Relaxed structures: Y2CH2

In Y2CH2, every Y atom was replaced by Sc, In, La or Lu. Each began in the structure of Y2CH2, and the atoms and the lattice relaxed within its symmetry.

Y2CH2 (I-4m2), unstable to distortion according to a learned potential, relaxed in PBEsol (VASP):
{"group": "I-4m2", "cell": {"a": 4.088, "c": 12.577}, "sites": [["C", "2b", 0, 0, 0.5], ["H", "2a", 0, 0, 0], ["H", "2c", 0, 0.5, 0.25], ["Y", "4f", 0, 0.5, 0.0804]]}

Y2CH2 (I-4m2), unstable to distortion according to a learned potential, relaxed in vdW-DF-cx (SIESTA):
{"group": "I-4m2", "cell": {"a": 4.098, "c": 12.641}, "sites": [["C", "2b", 0, 0, 0.5], ["H", "2a", 0, 0, 0], ["H", "2c", 0, 0.5, 0.25], ["Y", "4f", 0, 0.5, 0.0805]]}

Sc2CH2 (I-4m2), unstable to distortion according to a learned potential, relaxed in vdW-DF-cx (SIESTA):
{"group": "I-4m2", "cell": {"a": 3.842, "c": 11.414}, "sites": [["C", "2b", 0, 0, 0.5], ["H", "2a", 0, 0, 0], ["H", "2c", 0, 0.5, 0.25], ["Sc", "4f", 0, 0.5, 0.0784]]}

In2CH2 (I-4m2), unstable to distortion according to a learned potential, relaxed in PBEsol (VASP):
{"group": "I-4m2", "cell": {"a": 4.076, "c": 10.955}, "sites": [["C", "2b", 0, 0, 0.5], ["H", "2a", 0, 0, 0], ["H", "2c", 0, 0.5, 0.25], ["In", "4f", 0, 0.5, 0.0749]]}

In2CH2 (I-4m2), unstable to distortion according to a learned potential, relaxed in vdW-DF-cx (SIESTA):
{"group": "I-4m2", "cell": {"a": 4.113, "c": 11.118}, "sites": [["C", "2b", 0, 0, 0.5], ["H", "2a", 0, 0, 0], ["H", "2c", 0, 0.5, 0.25], ["In", "4f", 0, 0.5, 0.0757]]}

La2CH2 (I-4m2), unstable to distortion according to a learned potential, relaxed in vdW-DF-cx (SIESTA):
{"group": "I-4m2", "cell": {"a": 4.185, "c": 14.442}, "sites": [["C", "2b", 0, 0, 0.5], ["H", "2a", 0, 0, 0], ["H", "2c", 0, 0.5, 0.25], ["La", "4f", 0, 0.5, 0.085]]}

Lu2CH2 (I-4m2), unstable to distortion according to a learned potential, relaxed in vdW-DF-cx (SIESTA):
{"group": "I-4m2", "cell": {"a": 4.024, "c": 11.99}, "sites": [["C", "2b", 0, 0, 0.5], ["H", "2a", 0, 0, 0], ["H", "2c", 0, 0.5, 0.25], ["Lu", "4f", 0, 0.5, 0.0793]]}

In2CH2 (I-4m2), held on the lattice of Y2CH2, relaxed in r2SCAN (VASP):
{"group": "I-4m2", "cell": {"a": 4.155, "c": 12.554}, "sites": [["C", "2b", 0, 0, 0.5], ["H", "2a", 0, 0, 0], ["H", "2c", 0, 0.5, 0.25], ["In", "4f", 0, 0.5, 0.0725]]}

In2CH2 (I-4m2), held on the lattice of Y2CH2, relaxed in PBEsol (VASP):
{"group": "I-4m2", "cell": {"a": 4.088, "c": 12.577}, "sites": [["C", "2b", 0, 0, 0.5], ["H", "2a", 0, 0, 0], ["H", "2c", 0, 0.5, 0.25], ["In", "4f", 0, 0.5, 0.0737]]}

In2CH2 (I-4m2), held on the lattice of Y2CH2, relaxed in vdW-DF-cx (SIESTA):
{"group": "I-4m2", "cell": {"a": 4.098, "c": 12.641}, "sites": [["C", "2b", 0, 0, 0.5], ["H", "2a", 0, 0, 0], ["H", "2c", 0, 0.5, 0.25], ["In", "4f", 0, 0.5, 0.0758]]}
